Relaxed structures: P-62m TaN(10-10) on R3m InGaZnO4(11-20)

7 cells of TaN(10-10) on 2 of InGaZnO4(11-20), with [1-213] along [1-100]; the film is strained by −3.4% and −3.6% in the plane and +2.7% along its normal. The learned potential PET-MAD placed the film on the substrate, for up to three pairs of terminations. DFT then relaxed up to 6 Å on each side of the interface, with the rest of the substrate held and the rest of the film rigid, and the same atoms of each slab alone.

The interface (22 Ga, 22 In, 63 N, 88 O, 63 Ta and 22 Zn atoms), relaxed in r2SCAN+rVV10:
280
Lattice="5.7329 0 0 -1.911 17.1474 0 0 0 44.8" pbc="T T F"
O 3.889 4.18 6.7
O 3.836 7.833 6.73
O 0.067 12.754 6.7
O 0.014 16.407 6.73
O 0.313 2.14 6.81
O 1.783 5.733 6.843
O 2.224 10.713 6.81
O 3.694 14.306 6.843
In 1.935 3.436 6.958
Ga 3.629 6.018 6.972
In 3.846 12.01 6.958
Ga -0.193 14.592 6.972
Zn 0.366 0.28 7.069
Zn 2.277 8.854 7.069
O 1.027 8.067 8.339
O 2.938 16.641 8.339
O 2.913 2 8.371
In 4.801 3.05 8.371
Zn -0.905 8.566 8.353
O -0.908 10.573 8.371
In 0.979 11.623 8.371
Zn 1.006 17.14 8.353
Ga 0.924 6.088 8.452
O 4.77 6.097 8.515
O 0.949 14.671 8.515
Ga 2.835 14.662 8.452
O 0.88 4.138 8.684
O 2.791 12.712 8.684
O -0.022 1.939 10.101
In 1.912 2.963 10.127
O 3.788 4.095 10.095
Ga 3.816 6.053 10.132
O 1.916 6.177 10.11
O 3.869 8.072 10.065
Zn 1.932 8.552 10.121
O 1.889 10.513 10.101
In 3.823 11.536 10.127
O -0.034 12.669 10.095
Ga -0.006 14.627 10.132
O 3.827 14.751 10.11
O 0.047 16.645 10.065
Zn -1.89 17.125 10.121
Zn 2.867 0.006 11.757
O 2.867 1.974 11.757
In 4.777 3.033 11.757
O 0.956 4.107 11.757
Ga 0.956 6.055 11.757
O 4.777 6.074 11.757
O 0.956 8.024 11.757
Zn -0.956 8.58 11.757
O -0.956 10.547 11.757
In 0.956 11.607 11.757
O 2.867 12.68 11.757
O 0.955 14.647 11.757
Ga 2.867 14.629 11.757
O 2.867 16.597 11.757
Zn 0 0.006 13.412
O 0 1.974 13.412
In 1.911 3.033 13.412
O 3.822 4.107 13.412
O 1.911 6.074 13.412
Ga 3.822 6.055 13.412
O 3.822 8.024 13.412
Zn 1.911 8.58 13.412
O 1.911 10.547 13.412
In 3.822 11.607 13.412
O 0 12.68 13.412
Ga 0 14.629 13.412
O 3.822 14.647 13.412
O 0 16.597 13.412
Zn 2.867 0.006 15.067
O 2.867 1.974 15.067
In 4.777 3.033 15.067
O 0.956 4.107 15.067
Ga 0.956 6.055 15.067
O 4.777 6.074 15.067
O 0.956 8.024 15.067
Zn -0.956 8.58 15.067
O -0.956 10.547 15.067
In 0.956 11.607 15.067
O 2.867 12.68 15.067
O 0.955 14.647 15.067
Ga 2.867 14.629 15.067
O 2.867 16.597 15.067
Zn 0 0.006 16.722
O 0 1.974 16.722
In 1.911 3.033 16.722
O 3.822 4.107 16.722
O 1.911 6.074 16.722
Ga 3.822 6.055 16.722
O 3.822 8.024 16.722
Zn 1.911 8.58 16.722
O 1.911 10.547 16.722
In 3.822 11.607 16.722
O 0 12.68 16.722
Ga 0 14.629 16.722
O 3.822 14.647 16.722
O 0 16.597 16.722
Zn 2.867 0.006 18.377
O 2.867 1.974 18.377
In 4.777 3.033 18.377
O 0.956 4.107 18.377
Ga 0.956 6.055 18.377
O 4.777 6.074 18.377
O 0.956 8.024 18.377
Zn -0.956 8.58 18.377
O -0.956 10.547 18.377
In 0.956 11.607 18.377
O 2.867 12.68 18.377
O 0.955 14.647 18.377
Ga 2.867 14.629 18.377
O 2.867 16.597 18.377
O 0.104 1.984 19.875
Zn 0.135 0.033 19.958
In 1.947 3.094 20
O 3.864 4.061 20.018
Ga 3.787 5.986 20.008
O 3.738 7.978 19.987
O 1.834 10.508 19.958
In 3.767 11.448 20.035
O 3.832 14.689 19.981
O 1.873 5.982 20.076
Zn 1.835 8.532 20.139
Ga 0.052 14.627 20.092
O 0.093 16.535 20.077
O -0.012 12.717 20.193
Zn 1.314 17.055 21.54
O 2.798 1.791 21.573
O -1.017 10.357 21.621
Ga 3.095 14.211 21.618
In 4.864 2.658 21.67
O 0.9 3.981 21.711
O 4.722 6.19 21.685
Zn 4.677 8.388 21.679
In 0.825 11.448 21.724
O 1.353 14.899 21.736
O 5.125 0.357 21.775
Ga 0.909 5.9 21.755
O 0.893 7.82 21.775
O 2.877 12.432 21.816
O -1.236 14.948 22.523
O 3.8 3.996 22.82
O 1.857 10.109 22.812
In 2.127 2.872 23.235
Ga 3.832 5.748 23.258
Zn 3.793 16.549 23.295
In 3.561 11.011 23.444
Ga 0.322 14.517 23.404
O 3.474 7.924 23.464
O 0.118 12.599 23.537
O 1.825 5.866 23.552
Zn 1.361 8.458 23.58
O 1.939 16.863 24.236
O 5.085 2.199 24.358
N 4.176 5.944 25.162
N 0.019 8.433 25.166
N 1.331 10.878 25.346
N 2.671 13.368 25.27
N -1.739 15.861 25.266
N 1.458 1.139 25.393
N 2.728 3.607 25.398
Ta 3.762 7.954 25.375
Ta 2.115 5.474 25.497
Ta 0.77 12.845 25.454
Ta 2.029 15.305 25.516
Ta 5.191 0.647 25.573
Ta 0.758 3.017 25.613
Ta -0.528 10.355 25.606
Ta 4.986 5.56 26.997
N 2.494 6.99 26.965
Ta 0.739 7.963 27.008
N 3.902 9.402 26.987
N -0.496 11.92 27.004
Ta 3.47 12.883 27.02
N 0.823 14.348 27.01
Ta -0.932 15.341 27.004
Ta 2.285 0.645 27.079
N 5.34 2.109 27.114
Ta 3.612 3.115 27.072
N 0.985 4.585 27.08
Ta 2.158 10.425 27.054
N 2.136 16.802 27.054
Ta 3.584 7.973 28.538
Ta 5.177 0.624 28.6
Ta 0.787 3.097 28.603
Ta 2.176 5.543 28.569
Ta -0.774 10.424 28.563
Ta 0.583 12.878 28.556
Ta 1.924 15.321 28.565
N 4.219 6.003 28.845
N -0.111 8.442 28.832
N 1.257 10.894 28.844
N 2.612 13.344 28.839
N 3.958 15.789 28.838
N 1.465 1.111 28.886
N 2.824 3.566 28.885
N 2.049 7.23 29.842
N 3.426 9.667 29.834
N -0.945 12.12 29.838
N 0.408 14.568 29.844
N 5.018 2.329 29.871
N 0.662 4.789 29.865
N 1.753 17.017 29.858
Ta 2.997 1.859 30.139
Ta 4.366 4.314 30.135
Ta 0.013 6.761 30.126
Ta 1.393 9.203 30.121
Ta 2.761 11.65 30.122
Ta 4.115 14.099 30.12
Ta -0.265 16.549 30.128
N 1.889 0.884 31.655
Ta 0.141 1.853 31.653
N 3.254 3.333 31.655
Ta 1.506 4.302 31.653
N 4.619 5.783 31.655
Ta 2.871 6.752 31.653
N 0.251 8.233 31.655
Ta 4.236 9.201 31.653
N 1.616 10.682 31.655
Ta -0.132 11.651 31.653
N 2.981 13.132 31.655
Ta 1.233 14.101 31.653
N -1.387 15.582 31.655
Ta 2.598 16.55 31.653
Ta 3.031 1.848 33.195
Ta 4.396 4.298 33.195
Ta 0.027 6.747 33.195
Ta 1.393 9.197 33.195
Ta 2.757 11.646 33.195
Ta 4.122 14.096 33.195
Ta -0.245 16.546 33.195
N 5.068 2.311 33.46
N 0.7 4.761 33.46
N 2.065 7.21 33.46
N 3.43 9.66 33.46
N -0.938 12.109 33.46
N 0.427 14.559 33.46
N 1.792 17.009 33.46
N 1.524 1.084 34.491
N 2.889 3.534 34.491
N 4.254 5.984 34.491
N -0.114 8.433 34.491
N 1.251 10.883 34.491
N 2.616 13.332 34.491
N -1.752 15.782 34.491
Ta 5.219 0.62 34.728
Ta 0.851 3.069 34.728
Ta 2.216 5.519 34.728
Ta 3.581 7.968 34.728
Ta -0.787 10.418 34.728
Ta 0.578 12.868 34.728
Ta 1.943 15.317 34.728
Ta 2.33 0.633 36.33
N 5.442 2.1 36.259
Ta 3.695 3.082 36.33
N 1.074 4.55 36.259
Ta 5.06 5.532 36.33
N 2.439 6.999 36.259
Ta 0.692 7.982 36.33
N 3.804 9.449 36.259
Ta 2.057 10.431 36.33
N -0.564 11.899 36.259
Ta 3.422 12.881 36.33
N 0.801 14.348 36.259
Ta -0.946 15.33 36.33
N 2.166 16.798 36.259
Ta 5.374 0.533 37.685
Ta 1.006 2.982 37.685
Ta 2.371 5.432 37.685
Ta 3.736 7.882 37.685
Ta -0.632 10.331 37.685
Ta 0.733 12.781 37.685
Ta 2.098 15.231 37.685
N 1.491 1.104 38.07
N 2.856 3.554 38.07
N 4.221 6.004 38.07
N -0.147 8.453 38.07
N 1.218 10.903 38.07
N 2.583 13.352 38.07
N 3.948 15.802 38.07

The strained slab of P-62m TaN(10-10) alone (63 N and 63 Ta atoms), relaxed in r2SCAN+rVV10:
126
Lattice="5.7329 0 0 -1.911 17.1474 0 0 0 25.92" pbc="T T F"
N 1.088 0.975 6.49
N 2.453 3.425 6.49
N 3.818 5.874 6.489
N -0.55 8.324 6.489
N 0.815 10.774 6.49
N 2.18 13.223 6.49
N 3.545 15.673 6.489
Ta 5.035 0.362 6.957
Ta 0.666 2.812 6.957
Ta 2.031 5.261 6.957
Ta 3.397 7.711 6.957
Ta -0.972 10.161 6.957
Ta 0.393 12.611 6.957
Ta 1.759 15.06 6.957
Ta 2.037 0.437 8.25
Ta 3.401 2.886 8.25
Ta 4.766 5.336 8.25
Ta 0.398 7.786 8.25
Ta 1.764 10.235 8.25
Ta 3.128 12.685 8.25
Ta -1.24 15.134 8.25
N 5.138 1.911 8.419
N 0.77 4.36 8.419
N 2.135 6.81 8.418
N 3.5 9.26 8.418
N -0.868 11.709 8.419
N 0.497 14.159 8.418
N 1.863 16.609 8.418
Ta 4.937 0.417 9.902
Ta 0.569 2.867 9.902
Ta 1.934 5.316 9.902
Ta 3.299 7.766 9.902
Ta -1.069 10.216 9.902
Ta 0.296 12.665 9.902
Ta 1.661 15.115 9.902
N 1.258 0.875 10.118
N 2.623 3.324 10.118
N 3.988 5.774 10.118
N -0.38 8.224 10.118
N 0.985 10.673 10.118
N 2.35 13.123 10.118
N 3.715 15.572 10.118
N 4.78 2.113 11.168
N 0.412 4.563 11.168
N 1.777 7.012 11.168
N 3.142 9.462 11.168
N -1.226 11.912 11.168
N 0.139 14.361 11.168
N 1.504 16.811 11.168
Ta 2.755 1.643 11.428
Ta 4.12 4.092 11.428
Ta -0.248 6.542 11.428
Ta 1.117 8.991 11.428
Ta 2.482 11.441 11.428
Ta 3.847 13.891 11.428
Ta -0.521 16.34 11.428
N 1.627 0.671 12.962
Ta -0.12 1.64 12.96
N 2.992 3.121 12.962
Ta 1.245 4.089 12.96
N 4.357 5.57 12.962
Ta 2.61 6.539 12.96
N -0.011 8.02 12.962
Ta 3.975 8.989 12.96
N 1.354 10.47 12.962
Ta -0.393 11.438 12.96
N 2.719 12.919 12.962
Ta 0.972 13.888 12.96
N -1.649 15.369 12.962
Ta 2.337 16.338 12.96
Ta 2.769 1.635 14.501
Ta 4.134 4.085 14.501
Ta -0.234 6.534 14.501
Ta 1.131 8.984 14.501
Ta 2.496 11.434 14.501
Ta 3.861 13.883 14.501
Ta -0.507 16.333 14.501
N 4.806 2.098 14.767
N 0.438 4.548 14.767
N 1.804 6.997 14.767
N 3.168 9.447 14.767
N -1.2 11.897 14.767
N 0.165 14.346 14.767
N 1.53 16.796 14.767
N 1.263 0.872 15.798
N 2.628 3.321 15.798
N 3.993 5.771 15.798
N -0.375 8.22 15.798
N 0.99 10.67 15.798
N 2.355 13.12 15.798
N 3.72 15.569 15.798
Ta 4.957 0.407 16.035
Ta 0.589 2.856 16.035
Ta 1.954 5.306 16.035
Ta 3.319 7.755 16.035
Ta -1.049 10.205 16.035
Ta 0.316 12.655 16.035
Ta 1.681 15.104 16.035
Ta 2.068 0.42 17.637
N 5.18 1.887 17.566
Ta 3.433 2.87 17.637
N 0.812 4.337 17.566
Ta 4.798 5.319 17.637
N 2.177 6.787 17.566
Ta 0.43 7.769 17.637
N 3.542 9.236 17.566
Ta 1.795 10.219 17.637
N -0.826 11.686 17.566
Ta 3.16 12.668 17.637
N 0.539 14.135 17.566
Ta -1.208 15.118 17.637
N 1.904 16.585 17.566
Ta 5.112 0.32 18.991
Ta 0.744 2.77 18.991
Ta 2.109 5.219 18.991
Ta 3.474 7.669 18.991
Ta -0.894 10.118 18.991
Ta 0.471 12.568 18.991
Ta 1.836 15.018 18.991
N 1.229 0.892 19.377
N 2.594 3.341 19.377
N 3.959 5.791 19.377
N -0.409 8.241 19.377
N 0.956 10.69 19.377
N 2.321 13.14 19.377
N 3.686 15.589 19.377
